Relaxed surfaces of Ti4ON (I41md)

Miller indices refer to the conventional cell with roughly a = 7.0 Å, c = 6.0 Å. A slab's termination, or an adsorbate's site, needn't be the most stable one. Unless it was free, the lattice is the bulk crystal's, which may come from another functional.

A (211) slab (8 N, 8 O and 32 Ti atoms), relaxed in r2SCAN+rVV10 with the first 18 atoms held:
48
Lattice="5.7711 0 0 -1.0837 9.1362 0 0 0 25.6285" pbc="T T F"
Ti -0.44 8.932 10.994
Ti 3.36 4.172 11.117
O 3.434 2.087 11.249
Ti 3.512 0.01 11.377
Ti 0.475 4.408 11.485
N 2.118 5.585 11.934
Ti 3.752 6.75 12.391
Ti 1.782 1.99 12.514
N 0.795 9.074 12.626
Ti 0.883 7.009 12.745
Ti 4.668 2.227 12.883
O 0.548 3.416 13.324
Ti 2.206 4.613 13.76
Ti -0.848 8.99 13.883
O -0.775 6.904 14.016
Ti 5.075 4.828 14.143
Ti 3.121 0.09 14.251
N 4.764 1.267 14.701
Ti 0.51 1.863 7.495
O 2.051 3.026 7.769
Ti 3.909 3.611 8.24
Ti 0.54 8.281 8.364
O 0.714 6.343 8.52
Ti 0.92 4.378 8.703
Ti 3.539 8.884 8.805
N 0.597 0.755 9.125
Ti 2.302 1.861 9.573
N 5.009 4.233 9.818
Ti 4.882 6.292 9.76
Ti 5.196 2.169 10.106
Ti 1.978 6.582 10.128
O 3.642 7.74 10.516
Ti 0.655 2.39 15.135
Ti 3.297 6.791 15.228
N 3.42 4.733 15.437
Ti 3.559 2.684 15.674
Ti 0.433 7.113 15.654
O 2.132 8.257 16.105
Ti 4.932 0.22 16.458
Ti 1.697 4.699 16.585
Ti 1.98 0.582 16.903
O 1.775 2.655 16.877
Ti 4.668 5.149 16.994
N 0.554 6.122 17.585
Ti 0.017 2.39 17.791
Ti 2.226 7.149 17.804
N 0.381 0.531 18.123
Ti -0.552 7.741 18.279

A (411) slab (14 N, 14 O and 56 Ti atoms), relaxed in r2SCAN+rVV10 with the first 31 atoms held:
84
Lattice="9.2003 0 0 -3.2406 9.7437 0 0 0 25.8812" pbc="T T F"
Ti 3.619 3.044 10.975
N 0.663 6.76 11.085
Ti 0.958 0.72 11.201
Ti 4.193 5.87 11.426
N 6.243 5.698 11.492
Ti -0.896 5.514 11.562
Ti 5.559 0.941 11.779
O 2.632 4.625 11.903
Ti -0.302 8.317 12.023
Ti 6.133 3.767 12.232
O -0.988 3.563 12.309
Ti 1.084 3.367 12.384
Ti 4.298 8.539 12.602
N 4.583 2.511 12.712
Ti 1.638 6.215 12.828
N 0.963 1.449 13.119
Ti 8.114 1.621 13.053
Ti 3.024 1.265 13.19
Ti 6.238 6.436 13.406
O 6.553 0.377 13.53
Ti 3.619 4.069 13.65
O -0.308 9.058 13.937
Ti -2.388 9.262 13.859
Ti 1.763 8.862 14.012
Ti -0.982 4.291 14.229
N 5.263 8.006 14.34
Ti 5.559 1.967 14.456
N 1.643 6.944 14.746
Ti -0.407 7.116 14.68
Ti 3.704 6.761 14.817
Ti 0.958 2.188 15.033
O -0.266 6.359 7.39
Ti 6.949 6.611 7.454
Ti 1.697 6.472 7.775
Ti 8.157 1.732 7.867
N 5.323 5.64 7.893
Ti 2.707 9.333 8.01
N 1.773 4.51 8.16
Ti -0.307 4.576 8.277
Ti 3.784 4.443 8.456
O 7.271 3.344 8.583
Ti -2.42 9.315 8.618
Ti 4.397 7.226 8.728
O 3.687 2.421 8.93
Ti 1.607 2.577 8.929
Ti 5.715 2.173 9.221
Ti -0.347 7.245 9.339
N 0.026 1.25 9.443
Ti 6.339 4.943 9.561
Ti 3.527 0.448 9.74
N 5.564 0.23 9.844
Ti 7.634 0.063 10.088
Ti 1.619 5.181 10.188
O -1.267 8.887 10.219
Ti -0.917 2.831 10.407
Ti 2.213 8.013 10.535
O 4.289 7.806 10.706
Ti 6.373 7.637 10.813
O 7.217 5.879 15.206
Ti 4.315 9.573 15.268
Ti 1.528 4.995 15.402
O 3.607 4.802 15.518
Ti 5.666 4.59 15.598
Ti 2.902 0.043 15.848
N -0.028 3.78 15.999
Ti 6.202 7.467 16.119
Ti 3.519 2.835 16.212
N 5.569 2.655 16.37
Ti 7.645 2.469 16.493
O 1.953 1.674 16.805
Ti 1.554 7.566 16.782
Ti -0.961 5.35 16.855
Ti 5.433 0.703 16.995
Ti 0.368 0.413 17.241
O 7.487 0.539 17.291
Ti 3.412 5.424 17.433
Ti 1.032 3.3 17.603
N 0.679 9.195 17.694
Ti 4.237 8.35 17.773
N 6.163 8.309 18.001
Ti 5.603 3.553 18.097
Ti -1.1 8.136 18.059
O 2.927 7.054 18.244
Ti 3.066 1.032 18.37

A (510) slab (16 N, 16 O and 64 Ti atoms), relaxed in r2SCAN+rVV10 with the first 38 atoms held:
96
Lattice="6.0057 0 0 -3.0028 17.7693 0 0 0 25.7119" pbc="T T F"
O 1.49 5.467 10.806
N 4.478 5.467 10.806
Ti -0.033 4.062 11.087
Ti 3.001 4.063 11.087
N -0.026 2.05 11.489
O 2.991 2.05 11.489
Ti -1.504 9.166 11.527
Ti 1.468 9.166 11.528
Ti -1.535 12.704 11.451
Ti 1.499 12.704 11.451
Ti 3.001 0.038 11.892
Ti 5.973 0.038 11.891
O -1.513 16.402 12.173
N 1.475 16.402 12.173
Ti -0.002 14.998 12.453
Ti 2.97 14.997 12.454
Ti 1.499 5.87 12.818
Ti 4.471 5.87 12.817
Ti 1.468 2.331 12.894
Ti 4.502 2.331 12.894
O -0.012 12.985 12.856
N 2.977 12.985 12.856
Ti -0.002 10.973 13.258
Ti 2.97 10.973 13.258
O -1.513 9.568 13.539
N 1.475 9.568 13.539
Ti -0.002 8.164 13.82
Ti 2.97 8.163 13.82
O -0.012 6.151 14.223
N 2.977 6.151 14.223
Ti -1.504 16.805 14.185
Ti 1.468 16.805 14.184
Ti -1.535 13.266 14.261
Ti 1.499 13.266 14.26
Ti -0.002 4.138 14.625
Ti 2.97 4.139 14.625
N 1.475 2.734 14.906
O 4.492 2.734 14.906
Ti -1.486 15.537 7.471
Ti 1.445 15.54 7.475
O -0.054 4.805 7.642
O 4.488 1.577 7.929
N 1.483 1.558 7.97
Ti 0.003 2.924 7.976
Ti 2.941 2.957 8.192
Ti 0.005 0.137 8.302
Ti 2.963 0.113 8.272
Ti 1.448 5.332 8.72
Ti 4.503 5.4 8.744
O 2.984 15.819 8.729
Ti 4.498 8.505 8.845
N -0.02 15.813 8.757
Ti 1.459 8.478 8.854
Ti -0.04 13.717 9.174
Ti 3.007 13.72 9.196
N -1.53 12.305 9.341
O 1.487 12.308 9.337
Ti -0.037 10.93 9.697
Ti 3.003 10.937 9.71
Ti 1.467 1.699 10.115
Ti 4.501 1.709 10.088
N -0.024 8.878 10.114
O 2.986 8.873 10.113
Ti -1.507 16.086 10.129
Ti 1.474 16.084 10.135
Ti -0.03 6.873 10.633
Ti 3.001 6.886 10.679
Ti 2.969 1.318 15.016
Ti -0.004 1.305 15.06
Ti 1.503 6.507 15.612
Ti 4.471 6.51 15.593
Ti -1.505 9.889 15.581
Ti 1.471 9.892 15.575
N -0.022 17.093 15.587
O 2.985 17.091 15.611
Ti -0.036 15.038 16.014
Ti 3.003 15.032 15.99
N -1.528 13.668 16.373
O 1.487 13.667 16.377
Ti -0.041 12.253 16.535
Ti 3.006 12.255 16.519
Ti -1.483 17.481 16.873
Ti 1.442 17.502 16.865
Ti 1.498 2.739 16.975
Ti 4.49 2.761 16.992
N -0.02 10.159 16.966
O 2.983 10.159 16.969
Ti -0.045 8.086 17.416
Ti 3.008 8.088 17.429
Ti 3.012 5.256 17.556
Ti -0.026 5.295 17.688
N 4.463 6.635 17.742
O 1.502 6.622 17.776
N -0.007 3.435 17.911
Ti -1.498 10.436 18.242
Ti 1.454 10.433 18.239

A (510) slab (16 N, 16 O and 64 Ti atoms), relaxed in r2SCAN+rVV10 with the first 38 atoms held:
96
Lattice="6.0057 0 0 -3.0028 17.7693 0 0 0 25.271" pbc="T T F"
Ti -0.033 6.873 10.525
Ti 3.001 6.872 10.525
O 1.49 5.467 10.806
N 4.478 5.467 10.806
Ti -0.033 4.062 11.087
Ti 3.001 4.063 11.087
N -0.026 2.05 11.489
O 2.991 2.05 11.489
Ti -1.504 9.166 11.527
Ti 1.468 9.166 11.528
Ti -1.535 12.704 11.451
Ti 1.499 12.704 11.451
Ti 3.001 0.038 11.892
Ti 5.973 0.038 11.891
O -1.513 16.402 12.173
N 1.475 16.402 12.173
Ti -0.002 14.998 12.453
Ti 2.97 14.997 12.454
Ti 1.499 5.87 12.818
Ti 4.471 5.87 12.817
Ti 1.468 2.331 12.894
Ti 4.502 2.331 12.894
O -0.012 12.985 12.856
N 2.977 12.985 12.856
Ti -0.002 10.973 13.258
Ti 2.97 10.973 13.258
O -1.513 9.568 13.539
N 1.475 9.568 13.539
Ti -0.002 8.164 13.82
Ti 2.97 8.163 13.82
O -0.012 6.151 14.223
N 2.977 6.151 14.223
Ti -1.504 16.805 14.185
Ti 1.468 16.805 14.184
Ti -1.535 13.266 14.261
Ti 1.499 13.266 14.26
Ti -0.002 4.138 14.625
Ti 2.97 4.139 14.625
Ti -1.489 15.278 7.427
Ti 1.445 15.26 7.431
Ti 1.472 12.175 7.519
O -0.015 4.697 7.593
Ti -1.514 12.114 7.555
N 2.975 4.647 7.788
N 1.466 1.436 7.9
O 4.501 1.446 7.87
Ti -0.002 2.809 7.998
Ti 2.977 2.783 8.013
Ti 2.957 0 8.235
Ti 0.004 0.013 8.258
Ti 1.453 5.357 8.651
Ti 4.511 5.367 8.658
N -0.021 15.738 8.706
O 2.982 15.735 8.688
Ti 1.448 8.582 8.764
Ti 4.513 8.592 8.755
Ti -0.032 13.761 9.306
Ti 2.998 13.764 9.28
N -1.528 12.331 9.495
O 1.487 12.334 9.495
Ti -0.028 10.903 9.703
Ti 2.994 10.9 9.706
O 2.987 8.872 10.046
Ti 1.463 1.676 10.082
Ti 4.508 1.682 10.066
N -0.025 8.878 10.07
Ti -1.505 16.083 10.117
Ti 1.469 16.087 10.122
N 1.476 2.747 14.91
O 4.49 2.75 14.924
Ti -0.003 1.311 15.108
Ti 2.97 1.314 15.095
Ti 1.5 6.514 15.602
Ti 4.473 6.512 15.573
Ti -1.524 9.92 15.561
Ti 1.493 9.916 15.562
N -0.023 17.049 15.612
O 2.985 17.05 15.619
Ti 3.006 14.959 16.048
Ti -0.04 14.968 16.054
Ti -0.035 12.122 16.396
Ti 3.008 12.125 16.389
N -1.529 13.538 16.416
O 1.491 13.528 16.433
Ti 1.481 2.987 16.914
N -0.026 10.188 16.904
O 2.991 10.186 16.946
Ti -1.497 17.424 16.879
Ti 1.453 17.44 16.871
Ti 4.487 3.032 16.956
Ti -0.03 8.222 17.228
Ti 3.004 8.21 17.241
Ti -0.055 5.391 17.617
Ti 3.016 5.393 17.625
O 1.488 6.849 17.744
N 4.481 6.852 17.701

A (100) slab (6 N, 6 O and 24 Ti atoms), relaxed in r2SCAN+rVV10 with the first 12 atoms held:
36
Lattice="6.0057 0 0 0 6.9697 0 0 0 23.7222" pbc="T T F"
Ti 1.499 3.485 10.835
Ti 4.471 3.485 10.836
Ti 1.468 0 11.454
Ti 4.502 0 11.455
O 2.991 0 12.887
N 5.98 0 12.887
Ti 3.001 2.053 12.887
Ti 5.973 2.052 12.887
O 1.49 3.485 12.887
N 4.478 3.485 12.887
Ti 3.001 4.917 12.887
Ti 5.973 4.918 12.887
Ti 1.479 0 7.507
Ti 4.489 0 7.475
Ti 1.515 3.485 7.99
Ti 4.447 3.485 7.997
N 2.978 3.485 9.343
O 5.989 3.485 9.315
Ti 2.973 1.441 9.417
Ti 5.998 1.45 9.41
Ti 2.973 5.528 9.417
Ti 5.998 5.52 9.41
N 1.472 0 9.464
O 4.492 0 9.463
Ti 1.466 0 14.313
Ti 4.508 0 14.339
Ti 1.479 3.485 14.962
Ti 4.496 3.485 14.958
Ti 0.009 1.44 16.233
Ti 2.966 1.452 16.223
Ti 0.009 5.53 16.233
Ti 2.966 5.517 16.223
N 2.98 3.485 16.303
O 5.99 3.485 16.347
N 1.476 0 16.494
O 4.493 0 16.53

A (314) slab (18 N, 18 O and 72 Ti atoms), relaxed in r2SCAN+rVV10 with the first 44 atoms held:
108
Lattice="5.7711 0 0 2.6462 20.3695 0 0 0 27.193" pbc="T T F"
N 3.893 7.931 11.308
O 8.109 18.112 11.32
Ti 0.919 1.303 11.447
Ti 5.144 11.481 11.472
Ti 3.821 1.72 11.583
Ti 2.242 11.911 11.557
O 2.577 0.128 11.94
N 6.778 10.315 11.928
Ti 5.536 8.723 12.288
Ti 3.989 18.9 12.313
Ti 2.65 9.146 12.398
Ti 6.874 19.325 12.424
N 5.455 2.515 12.549
O 3.9 12.697 12.56
Ti 0.936 6.065 12.713
Ti 5.128 16.257 12.688
Ti 3.805 6.496 12.798
Ti 2.259 16.674 12.823
N 2.57 4.9 13.169
O 6.785 15.082 13.181
Ti 1.327 3.308 13.529
Ti 4.212 3.731 13.639
Ti 5.551 13.485 13.554
Ti 2.666 13.909 13.665
O 5.462 7.282 13.801
N 3.893 17.47 13.79
Ti 6.69 10.842 13.929
Ti 2.498 0.65 13.954
Ti 5.367 1.081 14.039
Ti 3.821 11.259 14.064
O 2.577 9.667 14.422
N 6.778 19.854 14.41
Ti 1.342 8.07 14.795
Ti 5.536 18.262 14.769
Ti 4.228 8.494 14.906
Ti 2.65 18.685 14.88
O 1.254 1.867 15.042
N 5.455 12.054 15.031
Ti 2.482 5.427 15.17
Ti 6.707 15.604 15.195
Ti 5.384 5.844 15.305
Ti 3.805 16.035 15.28
O 4.139 4.251 15.663
N 2.57 14.439 15.651
Ti 6.65 20.231 7.495
Ti 1.117 0.111 7.555
O 6.537 14.027 7.805
Ti 7.809 17.628 7.835
O 3.632 16.328 8.029
Ti 4.879 17.986 7.99
Ti 2.345 14.831 8.641
Ti 5.264 15.18 8.653
N 6.548 18.754 8.854
O 2.351 8.611 9.041
Ti 5.12 1.821 9.095
Ti 6.442 12.605 9.14
Ti 2.259 2.237 9.152
Ti 3.582 12.179 9.179
O 5.215 10.929 9.298
N 1.021 0.734 9.464
Ti 8.221 19.523 9.819
O 3.89 3.21 9.947
Ti 3.946 9.382 9.877
Ti 6.877 9.779 9.9
Ti 5.338 19.97 9.935
N 2.298 13.381 10.078
Ti 3.586 16.895 10.218
Ti 6.466 17.28 10.295
Ti 5.15 6.723 10.417
Ti 2.246 7.192 10.383
O 1.027 5.547 10.567
N 5.206 15.713 10.664
Ti 3.976 14.139 11.048
Ti 5.564 3.923 11.054
Ti 2.685 4.365 11.164
Ti 6.84 14.559 11.191
Ti 2.908 2.666 16.035
Ti 7.114 12.797 15.964
Ti 5.796 3.083 16.146
Ti 4.237 13.345 16.111
N 1.265 6.634 16.275
O 5.453 16.805 16.286
Ti 4.013 0.008 16.41
Ti 5.445 10.548 16.427
Ti 2.539 10.169 16.462
Ti 1.15 0.436 16.564
O 2.544 19.218 16.896
N 4.178 9.06 17.039
Ti 2.955 7.404 17.12
Ti 5.766 7.816 17.257
O 7.028 11.345 17.285
Ti 7.109 17.61 17.261
Ti 4.222 18.03 17.394
N 2.802 1.244 17.506
Ti 4.108 4.741 17.643
Ti 2.535 15.056 17.602
Ti 1.166 5.149 17.662
Ti 5.381 15.387 17.823
O 4.103 13.942 17.981
N 5.718 3.644 18.323
Ti 4.485 2.006 18.375
Ti 1.561 2.451 18.51
N 7.047 16.087 18.837
Ti 8.249 19.699 18.88
Ti 5.301 20.17 18.922
N 4.143 18.618 19.545
Ti 2.887 17.075 19.578
Ti 5.838 17.486 19.646

A (521) slab (18 N, 18 O and 72 Ti atoms), relaxed in r2SCAN+rVV10 with the first 41 atoms held:
108
Lattice="10.2685 0 0 -2.0963 11.2278 0 0 0 26.1564" pbc="T T F"
Ti 7.388 0.788 10.97
Ti 6.156 6.76 11.146
Ti 4.915 2.288 11.215
N 4.467 10.128 11.175
Ti 3.657 8.247 11.384
N 1.698 5.161 11.492
Ti -0.219 2.095 11.609
O 9.21 0.201 11.811
Ti 7.522 3.57 11.842
Ti 8.764 8.041 11.771
Ti 6.264 9.528 12.011
O 4.345 6.462 12.127
Ti 2.388 3.378 12.235
N 1.563 1.49 12.441
Ti 1.157 9.35 12.411
Ti -0.084 4.878 12.48
Ti -1.343 10.837 12.649
N 6.967 7.751 12.757
Ti 5.05 4.685 12.874
Ti 3.764 10.631 13.036
O 4.21 2.791 13.076
Ti 2.523 6.159 13.107
Ti 3.361 0.89 13.276
O -0.655 9.052 13.392
Ti 7.657 5.968 13.5
Ti 8.522 0.712 13.676
N 6.832 4.08 13.706
Ti 5.184 7.468 13.746
Ti 6.022 2.199 13.915
N 1.967 10.341 14.022
Ti 0.05 7.275 14.14
Ti 0.861 1.993 14.301
O -0.79 5.38 14.341
Ti 7.791 8.749 14.372
Ti 8.629 3.48 14.541
O 6.71 0.414 14.658
Ti 2.657 8.557 14.765
Ti 3.522 3.302 14.941
N 1.833 6.669 14.971
Ti 0.185 10.057 15.011
Ti 1.022 4.789 15.18
Ti -1.449 10.196 7.504
Ti 8.55 0.675 7.575
O 1.689 3.731 7.997
Ti -0.158 7.422 8.039
Ti 3.235 0.194 8.109
Ti 0.862 1.873 8.129
Ti 2.286 5.593 8.12
N 4.208 8.519 8.08
O 6.964 10.03 8.214
N 4.177 5.029 8.514
Ti 2.386 8.65 8.532
Ti 6.011 1.445 8.695
Ti 4.922 6.881 8.653
Ti 3.435 3.118 8.823
N 1.452 0.044 8.965
O 6.794 6.335 9.156
Ti 7.627 8.282 9.183
Ti 5.092 9.868 9.159
Ti 8.529 2.738 9.305
Ti 5.964 4.398 9.439
O 4.11 1.295 9.555
Ti 0.917 4.115 9.895
N -0.841 7.581 9.887
Ti -0.025 9.506 9.859
Ti 7.819 11.061 9.92
Ti 8.58 5.702 10.069
N 6.702 2.6 10.188
O 1.854 8.851 10.53
Ti 2.646 10.775 10.455
Ti 2.251 1.066 10.559
Ti 3.536 5.353 10.559
Ti 1.013 6.939 10.653
O 9.343 3.904 10.817
N 9.333 1.674 15.315
Ti 5.307 9.86 15.49
Ti 4.848 0.173 15.599
Ti 6.15 4.528 15.587
O 4.478 7.965 15.598
Ti 3.674 6.051 15.686
O 1.698 2.987 15.972
Ti 8.006 11.118 16.047
Ti 7.503 1.459 16.244
Ti 8.77 5.827 16.191
Ti 6.342 7.306 16.323
N 7.13 9.241 16.266
N 4.319 4.292 16.574
Ti 2.456 1.154 16.676
Ti -0.13 2.7 16.901
Ti -1.319 8.561 16.946
Ti 1.213 7.03 16.956
O -0.478 10.494 16.994
O 6.966 5.532 17.217
Ti 4.96 2.462 17.33
Ti 2.495 4.144 17.425
Ti 3.884 8.197 17.549
Ti 1.355 9.914 17.536
N 4.213 0.517 17.635
N -0.619 6.904 17.918
Ti 7.581 3.642 18.042
Ti 5.118 5.372 18.033
Ti 4.024 11.217 18.031
O 6.717 1.839 18.145
Ti 6.387 9.397 18.094
O 2.108 8.343 18.235
N 9.382 3.344 18.56
Ti -0.092 5.021 18.58
Ti 7.875 6.643 18.635

A (213) slab (14 N, 14 O and 56 Ti atoms), relaxed in r2SCAN+rVV10 with the first 34 atoms held:
84
Lattice="5.7711 0 0 -1.5625 15.0057 0 0 0 27.3816" pbc="T T F"
Ti 3.821 2.454 11.411
Ti -0.236 9.49 11.535
O 3.9 13.474 11.478
Ti 2.65 9.921 11.61
O 2.577 0.896 11.899
Ti 0.936 6.877 12.178
Ti 3.805 7.313 12.228
N -0.316 3.326 12.308
Ti -0.22 14.341 12.403
Ti 2.666 14.773 12.478
N 2.57 5.754 12.729
Ti 0.919 11.738 12.995
Ti 3.821 12.165 13.096
Ti 1.327 4.196 13.219
O -0.309 8.18 13.162
Ti 4.212 4.627 13.294
O 2.577 10.608 13.583
Ti 2.498 1.583 13.863
Ti 5.367 2.019 13.912
N -0.316 13.037 13.993
Ti 1.342 9.047 14.088
Ti 4.228 9.479 14.163
N 4.132 0.46 14.414
Ti 2.482 6.444 14.679
O 1.254 2.886 14.847
Ti -0.387 6.871 14.78
Ti 1.327 13.908 14.904
Ti 4.212 14.339 14.978
O 4.139 5.313 15.268
Ti 2.498 11.295 15.547
Ti -0.404 11.731 15.596
N 1.246 7.743 15.677
Ti 2.905 3.753 15.772
Ti 0.019 4.185 15.847
Ti 4.002 0.271 7.493
Ti 1.116 0.522 7.532
Ti 3.601 12.707 8.046
Ti 0.671 13.077 8.17
O 2.329 9.112 8.298
O -0.574 11.429 8.343
Ti 5.121 2.355 8.924
Ti 2.261 2.77 8.942
N 2.34 13.915 8.967
Ti 3.912 9.979 9.064
Ti 1.064 10.335 9.058
N 1.02 1.299 9.383
O 3.89 3.806 9.66
Ti -0.638 7.365 9.834
Ti 2.241 7.813 9.752
Ti 2.692 0.209 9.946
Ti 4.012 14.76 9.868
O 1.016 6.195 10.091
Ti -0.623 12.17 10.479
Ti 2.255 12.565 10.526
N 3.871 8.652 10.62
Ti -0.209 4.611 10.698
Ti 2.679 5.055 10.77
N 0.999 11.027 11.02
Ti 0.92 2.041 11.311
N 4.134 10.147 16.126
Ti 4.015 1.137 16.362
Ti 1.153 1.573 16.472
Ti 2.903 8.547 16.544
O 1.247 12.58 16.537
Ti 0.035 9.12 16.654
O 5.673 0.026 16.945
Ti 1.234 6.361 17.2
Ti 4.09 5.985 17.25
N 2.81 2.455 17.351
Ti 2.903 13.463 17.443
Ti 0.014 13.886 17.54
N -0.044 4.934 17.925
O 2.814 7.227 17.992
Ti 4.104 10.951 17.999
Ti 4.501 3.286 18.141
Ti 1.541 3.714 18.239
Ti 1.176 11.296 18.188
O -0.097 9.867 18.467
Ti 5.614 0.683 18.881
Ti 2.664 1.138 18.883
N 2.84 12.076 19.142
N -0.064 14.658 19.633
Ti -1.324 13.126 19.799
Ti 1.629 13.536 19.831

A (512) slab (18 N, 18 O and 72 Ti atoms), relaxed in r2SCAN+rVV10 with the first 40 atoms held:
108
Lattice="10.2685 0 0 -0.2691 11.4187 0 0 0 25.965" pbc="T T F"
Ti 0.888 1.59 11.082
Ti 5.861 7.307 11.069
Ti 9.888 9.614 11.139
Ti 4.915 3.897 11.151
Ti 10.049 4.276 11.372
Ti 4.753 9.992 11.359
O 9.344 2.382 11.734
N 1.563 5.24 11.729
N 4.063 8.095 11.729
O 6.576 10.946 11.734
Ti 8.656 0.484 12.105
Ti 3.361 6.202 12.092
Ti 3.495 0.87 12.313
Ti 8.522 6.572 12.326
Ti 7.522 3.177 12.383
Ti 2.281 8.879 12.395
Ti 2.388 3.555 12.603
Ti 7.415 9.257 12.616
N 1.698 1.658 12.973
O 4.21 4.509 12.978
O 6.71 7.364 12.978
N 9.198 10.222 12.973
Ti 6.022 5.466 13.349
Ti 0.726 11.184 13.336
Ti 6.156 0.135 13.57
Ti 10.184 2.442 13.639
Ti 0.861 5.852 13.557
Ti 4.888 8.159 13.627
Ti 10.022 8.536 13.848
Ti 5.05 2.82 13.86
O 4.345 0.927 14.223
N 6.832 3.785 14.217
N 9.332 6.64 14.217
O 1.576 9.491 14.223
Ti 8.629 4.747 14.58
Ti 3.388 10.448 14.593
Ti 3.522 5.117 14.814
Ti 8.495 10.834 14.801
Ti 2.523 1.722 14.871
Ti 7.55 7.424 14.883
Ti 8.145 9.356 7.498
Ti 7.446 6.334 7.561
Ti 7.657 0.771 7.72
Ti 2.241 6.38 7.782
O 6.397 10.254 7.862
N 9.32 1.682 8.025
N 1.278 4.632 8.038
O 3.999 7.256 8.01
Ti 5.684 8.351 8.411
Ti 0.661 2.751 8.486
Ti 5.86 2.941 8.663
Ti 9.946 5.571 8.727
Ti 0.512 8.528 8.663
Ti 4.808 11.171 8.761
Ti 10.072 0.016 8.888
Ti 4.765 5.685 8.987
O 1.602 1.055 9.133
O 4.093 3.774 9.15
N 9.075 9.516 9.233
N 6.539 6.705 9.253
Ti 3.362 1.968 9.687
Ti 8.529 2.356 9.799
Ti 8.3 7.693 9.761
Ti 3.25 8.016 9.808
Ti 2.3 4.631 9.882
Ti 7.26 10.368 9.892
Ti 7.372 5.03 10.134
Ti 2.119 10.766 10.082
O 1.457 8.832 10.446
N 4.188 0.271 10.468
N 6.723 3.117 10.458
O 9.196 5.972 10.553
Ti 5.993 1.242 10.882
Ti 0.749 6.942 10.917
Ti 7.669 2.082 15.03
Ti 2.424 7.781 15.079
O 9.497 3.047 15.402
N 6.951 0.193 15.496
O 1.687 5.906 15.504
N 4.213 8.757 15.494
Ti 1.04 3.989 15.827
Ti 6.026 9.685 15.852
Ti 6.116 4.382 16.077
Ti -0.142 6.686 16.134
Ti 0.886 10.073 16.053
Ti 5.192 0.993 16.17
Ti 0.104 1.321 16.201
Ti 5.053 7.047 16.252
N 1.862 2.313 16.699
O 9.323 10.929 16.729
N 4.355 5.236 16.808
O 6.815 7.967 16.814
Ti 3.645 3.341 16.967
Ti 8.606 8.999 17.054
Ti 8.748 3.454 17.213
Ti 3.318 9.291 17.227
Ti 7.842 0.531 17.28
Ti 2.625 6.057 17.305
Ti 2.716 0.662 17.542
Ti 7.754 6.289 17.45
O 4.427 1.758 17.949
N 9.337 7.354 17.919
O 7.172 4.386 17.979
N 1.723 10.195 18.066
Ti 6.164 2.613 18.161
Ti 0.755 8.287 18.235
Ti 0.927 2.699 18.381
Ti 0.033 11.06 18.48

A (411) slab (14 N, 14 O and 56 Ti atoms), relaxed in r2SCAN+rVV10 with the first 31 atoms held:
84
Lattice="9.2003 0 0 -3.2406 9.7437 0 0 0 25.873" pbc="T T F"
Ti 6.238 7.462 10.831
N 5.563 2.695 11.122
Ti 3.514 2.868 11.056
Ti 7.624 2.512 11.192
Ti 1.638 7.683 11.409
O 1.952 1.623 11.533
Ti -0.982 5.315 11.652
O 7.533 0.561 11.939
Ti 5.453 0.765 11.861
Ti 0.404 0.365 12.014
Ti 3.619 5.537 12.232
N 0.663 9.252 12.342
Ti 0.958 3.213 12.458
N 6.243 8.19 12.749
Ti 4.193 8.363 12.683
Ti -0.896 8.007 12.819
Ti 5.559 3.434 13.036
O 2.632 7.118 13.16
Ti 2.939 1.066 13.28
Ti 6.133 6.26 13.489
Ti 1.084 5.86 13.641
O -0.988 6.056 13.566
Ti 7.539 1.288 13.859
N 4.583 5.004 13.969
Ti 1.638 8.708 14.086
Ti -1.087 4.114 14.31
Ti 3.024 3.758 14.447
N 0.963 3.942 14.376
Ti -2.962 8.929 14.663
O 6.553 2.869 14.787
Ti 3.619 6.561 14.907
Ti 4.189 8.506 7.512
N 4.338 2.571 7.75
Ti 1.657 6.186 7.737
Ti 8.336 1.495 7.795
N 1.034 1.349 7.878
Ti 2.981 1.307 8.122
O 6.567 0.413 8.158
Ti 6.141 6.388 8.251
Ti 3.865 4.265 8.395
O -0.26 9.094 8.583
Ti -2.35 9.199 8.6
Ti 1.783 8.92 8.867
Ti -1.018 4.234 9.021
Ti 5.696 2.096 9.088
N 5.261 7.968 9.091
Ti -0.419 7.166 9.376
N 1.646 6.985 9.505
Ti 3.7 6.785 9.685
Ti 0.97 2.165 9.761
O 7.248 5.852 9.856
Ti 4.338 9.578 10.015
O 3.623 4.813 10.345
Ti 1.552 5.035 10.258
Ti 5.703 4.642 10.483
Ti 2.914 0.022 10.618
N -0.002 3.752 10.667
Ti 0.846 1.987 15.048
O 2.938 1.813 15.168
Ti 5.005 1.609 15.347
Ti -1.06 6.783 15.467
N 8.478 0.745 15.646
Ti 5.579 4.47 15.671
Ti -0.423 9.566 15.796
N 1.65 9.406 16.037
Ti 3.7 9.183 16.124
Ti 0.871 4.662 16.325
O -2.012 8.382 16.438
Ti 7.604 2.38 16.542
Ti 1.496 7.446 16.631
Ti 5.596 7.037 16.934
O 3.531 7.193 16.939
Ti 2.832 2.418 17.124
Ti 0.404 0.368 17.255
N -0.033 6.258 17.292
Ti 3.432 5.165 17.415
Ti -1.677 5.06 17.595
N 5.431 5.125 17.694
Ti 4.463 0.315 17.866
O 1.874 3.969 18.043
Ti -0.904 7.832 18.011
Ti 5.504 3.144 18.072
Ti 0.223 2.995 18.431
O 7.48 3.267 18.498
